Relaxed structures: Pmc21 ScAlN2(110) [wurtzite (10-10)] on F-43m AlP(110)

2 cells of ScAlN2(110) on 3 of AlP(110), with [1-10] along [1-1-2]; the film is strained by −1.4% and −4.1% in the plane and +3.1% along its normal. The learned potential PET-MAD placed the film on the substrate, for up to three pairs of terminations. DFT then relaxed up to 6 Å on each side of the interface, with the rest of the substrate held and the rest of the film rigid, and the same atoms of each slab alone.

The strained slab of Pmc21 ScAlN2(110) [wurtzite (10-10)] alone (28 Al, 56 N and 28 Sc atoms), relaxed in r2SCAN+rVV10:
112
Lattice="3.8633 5.4636 0 -7.7267 5.4636 0 0 0 33.6" pbc="T T F"
Sc 0.251 7.861 7.242
Sc -3.613 10.593 7.242
N -0.051 4.112 7.426
N 1.859 6.653 7.362
N -3.915 6.843 7.426
N -2.004 9.384 7.362
Al -1.531 5.051 7.769
Al -5.394 7.783 7.769
N 2.765 4.003 8.239
N -1.098 6.735 8.239
Al 1.247 5.133 8.263
Al -2.616 7.865 8.263
Sc -0.73 2.456 8.371
Sc -4.593 5.188 8.371
N -2.828 3.929 8.483
N -6.691 6.66 8.483
N 1.036 5.328 10.242
N -2.827 8.06 10.242
Sc -0.689 6.645 10.278
Sc -4.553 9.377 10.278
N -0.917 2.831 10.424
Al -2.511 3.827 10.414
N -4.781 5.562 10.424
Al -6.374 6.559 10.414
N 1.874 2.679 11.228
N -1.989 5.41 11.228
Al 0.374 3.843 11.286
Al -3.49 6.575 11.286
Sc -1.629 1.211 11.394
N -3.692 2.719 11.449
Sc -5.492 3.942 11.394
N -7.556 5.45 11.449
N 0.157 4.057 13.222
N -3.706 6.788 13.222
Al -3.402 2.589 13.349
Al -7.265 5.321 13.349
Sc -1.598 5.348 13.253
Sc -5.461 8.08 13.253
N -1.806 1.578 13.402
N -5.669 4.31 13.402
N 0.962 1.407 14.23
N -2.901 4.139 14.23
Al -0.52 2.574 14.284
Al -4.383 5.306 14.284
Sc 1.346 5.412 14.377
N -0.712 6.915 14.409
Sc -2.518 8.143 14.377
N -4.575 9.647 14.409
N -0.769 2.747 16.207
Sc -2.524 4.038 16.239
N -4.632 5.479 16.207
Sc -6.387 6.77 16.239
Al -0.465 6.743 16.334
Al -4.328 9.475 16.334
N 1.131 5.732 16.387
N -2.732 8.464 16.387
N 0.036 0.097 17.215
N -3.827 2.829 17.215
Al -1.446 1.264 17.269
Al -5.309 3.996 17.269
Sc 0.42 4.102 17.362
N -1.638 5.605 17.395
Sc -3.444 6.834 17.362
N -5.501 8.337 17.395
N -1.695 1.437 19.192
Sc -3.45 2.729 19.224
N -5.559 4.169 19.192
Sc -7.313 5.46 19.224
Al -1.391 5.433 19.32
Al -5.254 8.165 19.32
N 0.205 4.422 19.372
N -3.658 7.154 19.372
N 2.973 4.251 20.2
N -0.89 6.983 20.2
Sc -0.507 2.792 20.348
Al 1.491 5.418 20.254
Sc -4.37 5.524 20.348
Al -2.372 8.15 20.254
N -2.564 4.295 20.38
N -6.428 7.027 20.38
N 1.275 5.639 22.154
Sc -0.486 6.936 22.203
N -2.589 8.371 22.154
Sc -4.35 9.668 22.203
Al -2.298 4.169 22.315
Al -6.161 6.901 22.315
N -0.697 3.142 22.373
N -4.561 5.874 22.373
N 2.095 2.987 23.186
Al 0.621 4.161 23.186
N -1.769 5.719 23.186
Al -3.242 6.893 23.186
Sc -1.433 1.507 23.309
Sc -5.296 4.239 23.309
N -3.474 3.046 23.36
N -7.337 5.778 23.36
N 0.425 4.417 25.119
N -3.438 7.149 25.119
Sc -1.361 5.667 25.237
Sc -5.225 8.399 25.237
Al -3.228 2.909 25.343
Al -7.091 5.641 25.343
N -1.647 1.854 25.353
N -5.511 4.586 25.353
Al -0.203 2.82 25.819
Al -4.066 5.552 25.819
N 1.171 1.74 26.184
N -2.692 4.472 26.184
N -0.575 7.278 26.262
N -4.438 10.01 26.262
Sc 1.592 5.683 26.361
Sc -2.272 8.415 26.361
